Relaxed surfaces of Li2Lu2Cu2P3 (P-3m1)

Miller indices refer to the conventional cell with roughly a = 3.9 Å, c = 10.8 Å. A slab's termination, or an adsorbate's site, needn't be the most stable one. Unless it was free, the lattice is the bulk crystal's, which may come from another functional.

A (0001) slab (2 Cu, 2 Li, 2 Lu and 3 P atoms), relaxed in RPBE:
9
Lattice="3.9887 0 0 -1.9944 3.4543 0 0 0 24.7876" pbc="T T F"
Li 1.994 1.151 7.712
Cu 0 0 8.941
P 0 2.303 8.932
Lu 1.994 1.151 10.901
P 0 0 12.394
Lu 0 2.303 13.887
Cu 0 0 15.846
P 1.994 1.151 15.856
Li 0 2.303 17.075

A (0001) slab with H added as an adsorbate (6 Cu, 1 H, 6 Li, 6 Lu and 9 P atoms), relaxed in RPBE with the first 15 atoms held:
28
Lattice="0 6.9087 0 -5.9831 3.4543 0 0 0 24.7876" pbc="T T F"
Li -1.994 1.151 6.462
Li -3.989 4.606 6.462
Li 0 4.606 6.462
Cu 0 0 7.691
P -3.989 2.303 7.682
P 0 2.303 7.682
Cu -1.994 3.454 7.691
P -1.994 5.757 7.682
Cu -3.989 6.909 7.691
Lu -1.994 1.151 9.651
Lu -3.989 4.606 9.651
Lu 0 4.606 9.651
P 0 0 11.144
P -1.994 3.454 11.144
P -3.989 6.909 11.144
Lu -4.007 2.314 12.692
Lu 0 2.281 12.692
Lu -1.976 5.768 12.692
P -2.025 1.169 14.492
P -3.958 4.623 14.493
P 0 4.57 14.492
Cu -1.994 3.454 14.669
Cu -3.988 6.909 14.669
Cu 0 0 14.891
Li 0.001 2.173 15.98
Li -4.101 2.367 15.979
Li -1.882 5.822 15.98
H -0.001 0 16.578
